Relaxed surfaces of Nb3Ge2 (P4/mbm)

Miller indices refer to the conventional cell with roughly a = 7.0 Å, c = 3.5 Å. A slab's termination, or an adsorbate's site, needn't be the most stable one. Unless it was free, the lattice is the bulk crystal's, which may come from another functional.

A (211) slab (32 Ge and 48 Nb atoms), relaxed in r2SCAN:
80
Lattice="9.8884 0 0 -4.7453 14.5637 0 0 0 24.0745" pbc="T T F"
Nb 1.659 0.607 7.815
Ge 4.413 3.36 8.118
Ge -1.753 7.086 8.111
Ge 0.833 14.365 8.106
Ge -2.883 10.643 8.15
Ge -0.621 1.912 8.348
Nb 3.445 13.953 8.426
Nb 0.835 6.583 8.467
Ge 2.02 9.134 8.501
Ge -4.096 12.822 8.457
Ge 3.252 5.526 8.606
Nb -0.985 4.543 8.709
Nb 5.951 5.625 8.708
Nb 1.566 11.81 8.66
Nb -1.407 13.008 8.72
Nb 1.639 3.295 8.843
Nb 4.178 10.697 8.751
Nb 6.596 2.138 9.102
Nb -0.715 9.409 9.118
Nb 3.867 1.254 9.717
Nb 6.48 8.528 9.708
Nb 1.026 0.292 10.413
Nb 3.59 7.57 10.36
Ge 7.071 4.242 10.6
Ge -0.282 11.542 10.568
Ge 8.226 0.67 10.66
Ge 0.911 7.941 10.67
Nb -1.373 6.552 10.842
Nb 4.084 12.599 10.791
Nb 1.199 13.827 10.838
Nb 4.346 4.143 10.85
Nb 1.518 5.309 10.861
Nb -3 11.433 10.884
Ge 4.71 9.985 11.11
Ge 2.154 2.717 11.246
Ge 5.803 6.407 11.203
Nb 1.951 10.347 11.205
Nb -0.591 3.05 11.259
Ge -1.52 13.685 11.256
Nb 6.435 2.091 12.049
Nb -0.894 9.38 12.026
Nb 6.132 8.421 12.816
Ge 3.387 8.755 12.828
Ge 2.315 12.35 12.818
Nb 3.59 1.124 12.87
Ge -0.262 5.064 12.872
Ge 0.83 1.486 12.965
Nb 8.54 0.038 13.191
Nb 6.913 4.919 13.233
Nb 4.023 6.163 13.213
Nb 1.195 7.328 13.224
Nb -0.404 12.208 13.236
Nb -3.289 13.436 13.284
Ge 4.63 3.531 13.404
Ge -2.685 10.801 13.415
Ge -1.53 7.229 13.475
Ge 1.078 14.493 13.506
Nb 1.951 3.901 13.715
Nb 4.514 11.18 13.662
Nb -0.939 2.943 14.367
Nb 1.674 10.218 14.358
Nb 6.255 2.062 14.957
Nb -1.055 9.333 14.973
Nb 3.902 8.177 15.231
Nb 1.362 0.775 15.324
Nb -0.41 5.846 15.367
Nb 6.526 6.928 15.365
Nb 2.203 13.027 15.355
Nb -0.771 14.225 15.414
Ge 2.288 5.945 15.469
Ge 3.521 2.338 15.574
Nb 4.706 4.888 15.608
Nb -2.65 12.082 15.649
Ge 4.891 13.213 15.617
Ge 6.161 9.56 15.726
Ge 8.423 0.829 15.924
Ge 7.294 4.385 15.964
Ge 1.128 8.111 15.956
Ge -0.038 11.67 15.969
Nb 3.882 10.865 16.26

A (211) slab with H added as an adsorbate (32 Ge, 1 H and 48 Nb atoms), relaxed in r2SCAN with the first 41 atoms held:
81
Lattice="9.8884 0 0 -4.7453 14.5637 0 0 0 24.0745" pbc="T T F"
Nb 1.659 0.607 6.565
Ge 4.413 3.36 6.868
Ge -1.753 7.086 6.861
Ge -2.883 10.643 6.9
Ge 0.833 14.365 6.856
Ge -0.621 1.912 7.098
Nb 0.835 6.583 7.217
Ge -4.096 12.822 7.207
Nb 3.445 13.953 7.176
Ge 2.02 9.134 7.251
Ge 3.252 5.526 7.356
Nb 1.566 11.81 7.41
Nb -0.985 4.543 7.459
Nb 5.951 5.625 7.458
Nb 4.178 10.697 7.501
Nb -1.407 13.008 7.47
Nb 1.639 3.295 7.593
Nb 6.596 2.138 7.852
Nb -0.715 9.409 7.868
Nb 3.867 1.254 8.467
Nb 6.48 8.528 8.458
Nb 3.59 7.57 9.11
Nb 1.026 0.292 9.163
Ge 7.071 4.242 9.35
Ge -0.282 11.542 9.318
Ge 8.226 0.67 9.41
Ge 0.911 7.941 9.42
Nb 4.084 12.599 9.541
Nb 4.346 4.143 9.6
Nb 1.518 5.309 9.611
Nb -1.373 6.552 9.592
Nb -3 11.433 9.634
Nb 1.199 13.827 9.588
Ge 4.71 9.985 9.86
Ge 2.154 2.717 9.996
Nb -0.591 3.05 10.009
Ge 5.803 6.407 9.953
Nb 1.951 10.347 9.955
Ge -1.52 13.685 10.006
Nb 6.435 2.091 10.799
Nb -0.894 9.38 10.776
Nb 3.589 1.121 11.616
Ge -0.257 5.061 11.625
Nb 6.141 8.416 11.566
Ge 3.397 8.752 11.593
Ge 2.313 12.352 11.567
Ge 0.828 1.479 11.71
Nb 8.536 0.039 11.942
Nb 6.915 4.929 11.987
Nb 4.023 6.154 11.956
Nb 1.202 7.332 11.972
Nb -0.405 12.211 11.986
Nb -3.289 13.434 12.035
Ge 4.631 3.527 12.147
Ge -1.518 7.232 12.211
Ge -2.683 10.803 12.163
Ge 1.075 14.498 12.256
Nb 4.51 11.174 12.403
Nb 1.953 3.884 12.463
Nb -0.937 2.939 13.122
Nb 1.676 10.223 13.109
Nb 6.249 2.073 13.708
Nb -1.054 9.32 13.721
Nb 3.908 8.161 14.013
Nb 1.361 0.773 14.069
Nb -0.429 5.852 14.116
Nb 6.559 6.93 14.129
Nb 2.191 13.038 14.103
Ge 2.252 5.93 14.182
Nb -0.773 14.223 14.166
Ge 3.518 2.336 14.323
Nb 4.678 4.885 14.364
Ge 6.161 9.579 14.436
Nb -2.646 12.092 14.398
Ge 4.884 13.206 14.361
Ge 8.417 0.825 14.677
Ge 7.29 4.382 14.714
Ge 1.138 8.119 14.723
Ge -0.039 11.664 14.72
Nb 3.841 10.846 14.989
H 4.928 6.709 15.181

A (211) slab with H added as an adsorbate (32 Ge, 1 H and 48 Nb atoms), relaxed in r2SCAN with the first 41 atoms held:
81
Lattice="9.8884 0 0 -4.7453 14.5637 0 0 0 24.0745" pbc="T T F"
Nb 1.659 0.607 6.565
Ge 4.413 3.36 6.868
Ge -1.753 7.086 6.861
Ge -2.883 10.643 6.9
Ge 0.833 14.365 6.856
Ge -0.621 1.912 7.098
Nb 0.835 6.583 7.217
Ge -4.096 12.822 7.207
Nb 3.445 13.953 7.176
Ge 2.02 9.134 7.251
Ge 3.252 5.526 7.356
Nb 1.566 11.81 7.41
Nb -0.985 4.543 7.459
Nb 5.951 5.625 7.458
Nb 4.178 10.697 7.501
Nb -1.407 13.008 7.47
Nb 1.639 3.295 7.593
Nb 6.596 2.138 7.852
Nb -0.715 9.409 7.868
Nb 3.867 1.254 8.467
Nb 6.48 8.528 8.458
Nb 3.59 7.57 9.11
Nb 1.026 0.292 9.163
Ge 7.071 4.242 9.35
Ge -0.282 11.542 9.318
Ge 8.226 0.67 9.41
Ge 0.911 7.941 9.42
Nb 4.084 12.599 9.541
Nb 4.346 4.143 9.6
Nb 1.518 5.309 9.611
Nb -1.373 6.552 9.592
Nb -3 11.433 9.634
Nb 1.199 13.827 9.588
Ge 4.71 9.985 9.86
Ge 2.154 2.717 9.996
Nb -0.591 3.05 10.009
Ge 5.803 6.407 9.953
Nb 1.951 10.347 9.955
Ge -1.52 13.685 10.006
Nb 6.435 2.091 10.799
Nb -0.894 9.38 10.776
Nb 3.603 1.119 11.617
Ge -0.26 5.065 11.62
Nb 6.129 8.417 11.566
Ge 3.389 8.757 11.59
Ge 2.324 12.347 11.589
Ge 0.829 1.489 11.705
Nb 8.53 0.05 11.94
Nb 6.911 4.917 11.984
Nb 4.023 6.164 11.965
Nb 1.194 7.337 11.972
Nb -0.397 12.199 11.99
Nb -3.287 13.44 12.016
Ge 4.628 3.531 12.155
Ge -1.532 7.227 12.224
Ge -2.686 10.797 12.157
Ge 1.086 14.488 12.269
Nb 4.523 11.177 12.41
Nb 1.952 3.904 12.462
Nb -0.939 2.946 13.115
Nb 1.662 10.213 13.117
Nb 6.26 2.065 13.707
Nb -1.062 9.332 13.722
Nb 3.881 8.209 14.006
Nb 1.372 0.803 14.06
Nb -0.41 5.84 14.115
Nb 6.52 6.917 14.107
Ge 2.292 5.948 14.219
Nb 2.207 12.938 14.188
Nb -0.776 14.226 14.163
Ge 3.532 2.341 14.326
Ge 4.902 13.274 14.265
Nb 4.708 4.887 14.359
Nb -2.679 12.087 14.38
Ge 6.154 9.543 14.46
Ge 8.433 0.856 14.706
Ge 7.295 4.382 14.718
Ge 1.11 8.1 14.702
Ge -0.099 11.659 14.703
Nb 3.977 10.975 15.056
H 2.662 12.153 15.873
